Relaxed structures: Fm-3m Al(111) on C2/m Zn2V2O7(110)

11 cells of Al(111) on 3 of Zn2V2O7(110), with [1-21] along [001]; the film is strained by +2.5% and +1.6% in the plane and −1.4% along its normal. The learned potential PET-MAD placed the film on the substrate, for up to three pairs of terminations. DFT then relaxed up to 6 Å on each side of the interface, with the rest of the substrate held and the rest of the film rigid, and the same atoms of each slab alone.

The interface (Al66O84V24Zn24), relaxed in r2SCAN+rVV10:
198
Lattice="4.9676 0 0 -2.3415 15.7889 0 0 0 46.08" pbc="T T F"
O 4.571 2.389 6.676
O 3.79 7.651 6.676
O 3.01 12.915 6.676
O 2.703 0.078 6.808
O 1.923 5.341 6.808
O 1.142 10.604 6.808
Zn 0.999 3.667 7.317
Zn 0.218 8.93 7.317
Zn -0.562 14.193 7.317
V 3.469 1.421 7.531
V 2.689 6.684 7.531
V 1.908 11.947 7.531
O 2.31 2.457 8.284
O 1.53 7.72 8.284
O 0.749 12.983 8.284
O 4.417 0.749 8.847
O 3.637 6.012 8.847
O 2.856 11.275 8.847
O 0.381 3.949 9.17
O -0.4 9.212 9.17
O -1.18 14.475 9.17
V -0.548 5.05 10.056
V -1.329 10.313 10.056
V -2.109 15.576 10.056
Zn 1.823 2.77 10.312
Zn 1.043 8.033 10.312
Zn 0.262 13.296 10.312
O 1.154 0.965 10.859
O 3.063 4.314 10.89
O 0.373 6.228 10.859
O 2.282 9.577 10.89
O -0.407 11.491 10.859
O 1.502 14.84 10.89
O 0.576 3.762 11.717
O -0.205 9.025 11.717
O -0.985 14.288 11.717
O 3.314 1.865 11.856
O 2.533 7.128 11.856
O 1.753 12.391 11.856
Zn 2.626 0.043 12.263
Zn 1.846 5.306 12.263
Zn 1.065 10.569 12.263
V 4.232 3.072 12.623
V 3.452 8.335 12.623
V 2.671 13.598 12.623
O 3.314 4.16 13.552
O 2.533 9.423 13.552
O 1.753 14.686 13.552
O 0.142 2.174 13.838
O -0.638 7.437 13.838
O -1.419 12.7 13.838
O 1.938 0.188 14.125
O 1.158 5.451 14.125
O 0.377 10.714 14.125
V 1.02 1.276 15.054
V 0.239 6.539 15.054
V -0.541 11.802 15.054
Zn 2.626 4.305 15.414
Zn 1.846 9.568 15.414
Zn 1.065 14.831 15.414
O 1.938 2.483 15.821
O 1.158 7.746 15.821
O 0.378 13.009 15.821
O 4.662 0.594 15.977
O 3.882 5.856 15.977
O 3.101 11.119 15.977
O 2.151 0.036 16.731
O 1.37 5.299 16.731
O 0.59 10.562 16.731
O 4.094 3.409 16.887
O 3.314 8.672 16.887
O 2.533 13.935 16.887
Zn 3.407 1.587 17.295
Zn 2.626 6.85 17.295
Zn 1.846 12.113 17.295
V 0.045 4.617 17.655
V -0.735 9.88 17.655
V -1.516 15.143 17.655
O 4.875 0.442 18.584
O 4.094 5.705 18.584
O 3.314 10.967 18.584
O 0.923 3.719 18.87
O 0.142 8.982 18.87
O -0.638 14.244 18.87
O 2.719 1.733 19.156
O 1.938 6.996 19.156
O 1.158 12.258 19.156
V 1.8 2.82 20.085
V 1.02 8.084 20.085
V 0.239 13.346 20.085
Zn 4.187 0.587 20.445
Zn 3.407 5.85 20.445
Zn 2.626 11.113 20.445
O 2.757 4.016 20.838
O 1.936 9.279 20.875
O 1.183 14.531 20.85
O -0.281 7.345 21.007
O 0.493 2.126 21.064
O -1.063 12.665 21.057
O 2.178 6.817 21.734
O 2.928 1.591 21.762
O 1.38 12.073 21.829
O -0.921 10.249 21.929
O -1.699 15.494 22.038
O -0.117 4.99 22.148
Zn 4.172 3.129 22.323
Zn 3.375 8.438 22.252
Zn 2.607 13.647 22.337
V 1.541 0.997 22.673
V 0.812 6.3 22.682
V -0.03 11.49 22.687
O -0.053 7.566 23.524
O 0.664 2.063 23.702
O -0.941 12.561 23.682
O 2.492 0.151 23.926
O 1.746 5.549 24.029
O 0.731 10.541 23.992
O 3.473 3.252 24.234
O 2.486 8.349 24.156
O 1.873 13.741 24.246
V 2.742 4.553 25.025
V 1.29 9.271 24.99
V 0.942 14.915 25.028
Zn 3.817 7.36 25.126
Zn -0.148 2.187 25.49
Zn -1.714 12.791 25.494
O 3.961 5.581 25.885
O 4.343 0.135 25.999
O 0.032 8.571 26.098
O -0.262 14.21 26.089
O 2.191 10.057 26.203
O 1.744 3.952 26.269
Al -0.54 5.639 27.719
Al 2.182 15.747 27.831
Al -0.322 8.53 27.896
Al -0.304 14.297 27.917
Al 4.414 2.769 28.033
Al 1.93 4.232 28.047
Al 2.215 9.999 27.999
Al 2.178 12.839 27.968
Al 1.979 1.331 28.14
Al 2.085 7.093 28.141
Al -0.303 11.431 28.088
Al 0.319 1.352 30.305
Al 2.824 2.798 30.33
Al 0.352 4.249 30.275
Al 2.891 5.669 30.295
Al 0.382 7.085 30.282
Al 2.954 8.554 30.318
Al 0.488 9.947 30.292
Al 2.961 11.44 30.294
Al 0.49 12.863 30.306
Al -1.972 14.289 30.255
Al 0.523 15.692 30.297
Al 3.69 1.364 32.594
Al 1.219 2.8 32.594
Al 3.716 4.235 32.594
Al 1.245 5.67 32.594
Al 3.742 7.106 32.594
Al 1.271 8.541 32.594
Al -1.2 9.976 32.594
Al 1.297 11.412 32.594
Al -1.174 12.847 32.594
Al 1.322 14.283 32.594
Al -1.148 15.718 32.594
Al 2.034 1.364 34.858
Al 4.531 2.8 34.858
Al 2.06 4.235 34.858
Al -0.411 5.67 34.858
Al 2.086 7.106 34.858
Al -0.385 8.541 34.858
Al 2.112 9.976 34.858
Al -0.359 11.412 34.858
Al 2.138 12.847 34.858
Al -0.333 14.283 34.858
Al 2.163 15.718 34.858
Al 0.373 1.362 37.118
Al 2.87 2.798 37.118
Al 0.399 4.233 37.118
Al 2.896 5.668 37.118
Al 0.425 7.104 37.118
Al 2.922 8.539 37.118
Al 0.451 9.974 37.118
Al 2.947 11.41 37.118
Al 0.477 12.845 37.118
Al -1.994 14.281 37.118
Al 0.502 15.716 37.118
Al 3.683 1.366 39.409
Al 1.213 2.801 39.409
Al 3.709 4.237 39.409
Al 1.238 5.672 39.409
Al 3.735 7.107 39.409
Al 1.264 8.543 39.409
Al -1.206 9.978 39.409
Al 1.29 11.414 39.409
Al -1.181 12.849 39.409
Al 1.316 14.284 39.409
Al -1.155 15.72 39.409

The strained slab of Fm-3m Al(111) alone (Al66), relaxed in r2SCAN+rVV10:
66
Lattice="4.9676 0 0 -2.3415 15.7889 0 0 0 25.6" pbc="T T F"
Al 2.068 1.341 7.071
Al -0.403 2.777 7.071
Al 2.094 4.212 7.071
Al -0.377 5.647 7.071
Al 2.12 7.083 7.071
Al -0.351 8.518 7.071
Al 2.146 9.953 7.071
Al -0.325 11.389 7.071
Al 2.172 12.824 7.071
Al -0.299 14.26 7.071
Al 2.197 15.695 7.071
Al 0.409 1.343 9.382
Al 2.906 2.778 9.382
Al 0.435 4.214 9.382
Al 2.932 5.649 9.382
Al 0.461 7.084 9.382
Al 2.957 8.52 9.382
Al 0.487 9.955 9.382
Al 2.983 11.39 9.382
Al 0.512 12.826 9.382
Al -1.958 14.261 9.382
Al 0.538 15.697 9.382
Al 3.719 1.347 11.668
Al 1.248 2.783 11.668
Al 3.745 4.218 11.668
Al 1.274 5.653 11.668
Al 3.77 7.089 11.668
Al 1.3 8.524 11.668
Al -1.171 9.959 11.668
Al 1.325 11.395 11.668
Al -1.145 12.83 11.668
Al 1.351 14.265 11.668
Al -1.12 15.701 11.668
Al 2.063 1.347 13.932
Al -0.408 2.783 13.932
Al 2.089 4.218 13.932
Al -0.382 5.653 13.932
Al 2.115 7.089 13.932
Al -0.356 8.524 13.932
Al 2.14 9.959 13.932
Al -0.33 11.395 13.932
Al 2.166 12.83 13.932
Al -0.305 14.265 13.932
Al 2.192 15.701 13.932
Al 0.402 1.345 16.192
Al 2.899 2.78 16.192
Al 0.428 4.216 16.192
Al 2.925 5.651 16.192
Al 0.454 7.087 16.192
Al 2.95 8.522 16.192
Al 0.48 9.957 16.192
Al 2.976 11.393 16.192
Al 0.505 12.828 16.192
Al -1.966 14.263 16.192
Al 0.531 15.699 16.192
Al 3.712 1.349 18.482
Al 1.241 2.784 18.482
Al 3.738 4.22 18.482
Al 1.267 5.655 18.482
Al 3.764 7.09 18.482
Al 1.293 8.526 18.482
Al -1.178 9.961 18.482
Al 1.319 11.396 18.482
Al -1.152 12.832 18.482
Al 1.345 14.267 18.482
Al -1.126 15.702 18.482
